Relaxed crystal structures

Cd6FeO8 (I4/mmm), relaxed in r2SCAN+U:
{"group": "I4/mmm", "cell": {"a": 6.512, "c": 9.435}, "sites": [["Cd", "4c", 0, 0.5, 0], ["Cd", "8f", 0.25, 0.25, 0.25], ["Fe", "2a", 0, 0, 0], ["O", "4d", 0, 0.5, 0.25], ["O", "4e", 0, 0, 0.2268], ["O", "8h", 0.2071, 0.2071, 0]]}

FeGe3O8 (Cmmm), relaxed in r2SCAN+U:
{"group": "Cmmm", "cell": {"a": 6.187, "b": 6.188, "c": 5.765}, "sites": [["Fe", "2a", 0, 0, 0], ["Ge", "2d", 0, 0, 0.5], ["Ge", "4l", 0, 0.5, 0.2501], ["O", "4g", 0.3037, 0, 0], ["O", "4h", 0.3061, 0, 0.5], ["O", "8n", 0, 0.1937, 0.2499]]}

FeTi3O8 (Cmmm), relaxed in r2SCAN+U:
{"group": "Cmmm", "cell": {"a": 6.565, "b": 6.503, "c": 5.844}, "sites": [["Fe", "2a", 0, 0, 0], ["Ti", "2d", 0, 0, 0.5], ["Ti", "4l", 0, 0.5, 0.2444], ["O", "4g", 0.3096, 0, 0], ["O", "4h", 0.3039, 0, 0.5], ["O", "8n", 0, 0.1909, 0.2434]]}

CdFeTeO6 (P312), relaxed in r2SCAN+U:
{"group": "P312", "cell": {"a": 5.111, "c": 4.836}, "sites": [["Cd", "1a", 0, 0, 0], ["Fe", "1d", "1/3", "2/3", 0.5], ["Te", "1f", "2/3", "1/3", 0.5], ["O", "6l", 0.3707, 0.0026, 0.2804]]}

FeGe3O8 (Cmmm), relaxed in r2SCAN+U:
{"group": "Cmmm", "cell": {"a": 6.306, "b": 6.269, "c": 5.774}, "sites": [["Fe", "2a", 0, 0, 0], ["Ge", "2d", 0, 0, 0.5], ["Ge", "4l", 0, 0.5, 0.2509], ["O", "4g", 0.3117, 0, 0], ["O", "4h", 0.3062, 0, 0.5], ["O", "8n", 0, 0.1954, 0.2564]]}

FeGe3O8 (Pmmm), relaxed in r2SCAN+U:
{"group": "Pmmm", "cell": {"a": 6.296, "b": 6.277, "c": 2.885}, "sites": [["Fe", "1a", 0, 0, 0], ["Ge", "1f", 0.5, 0.5, 0], ["Ge", "1d", 0.5, 0, 0.5], ["Ge", "1g", 0, 0.5, 0.5], ["O", "2i", 0.311, 0, 0], ["O", "2k", 0.1941, 0.5, 0], ["O", "2n", 0, 0.1989, 0.5], ["O", "2p", 0.5, 0.3071, 0.5]]}

FeGe3O8 (P2/m), relaxed in r2SCAN+U:
{"group": "P2/m", "cell": {"a": 9.01, "b": 2.842, "c": 4.483, "beta": 90.74}, "sites": [["Fe", "1a", 0, 0, 0], ["Ge", "1d", 0.5, 0, 0], ["Ge", "2n", 0.2558, 0.5, 0.4988], ["O", "2m", 0.1598, 0, 0.6743], ["O", "2m", 0.6517, 0, 0.7047], ["O", "2n", 0.0976, 0.5, 0.1874], ["O", "2n", 0.5937, 0.5, 0.1982]]}

LaCdFe2O6 (Pmc21), relaxed in r2SCAN+U:
{"group": "Pmc2_1", "cell": {"a": 7.757, "b": 5.426, "c": 5.449}, "sites": [["La", "2a", 0, 0.7438, 0.033], ["Cd", "2b", 0.5, 0.7619, 0.9701], ["Fe", "4c", 0.2634, 0.254, 0.0038], ["O", "2a", 0, 0.8146, 0.5012], ["O", "2b", 0.5, 0.65, 0.5421], ["O", "4c", 0.2065, 0.4735, 0.2813], ["O", "4c", 0.2935, 0.0415, 0.7117]]}

Mn3FeO8 (Cmmm), relaxed in r2SCAN+U:
{"group": "Cmmm", "cell": {"a": 6.236, "b": 6.261, "c": 5.801}, "sites": [["Fe", "2a", 0, 0, 0], ["Mn", "2d", 0, 0, 0.5], ["Mn", "4l", 0, 0.5, 0.2513], ["O", "4g", 0.3096, 0, 0], ["O", "4h", 0.3048, 0, 0.5], ["O", "8n", 0, 0.196, 0.2534]]}
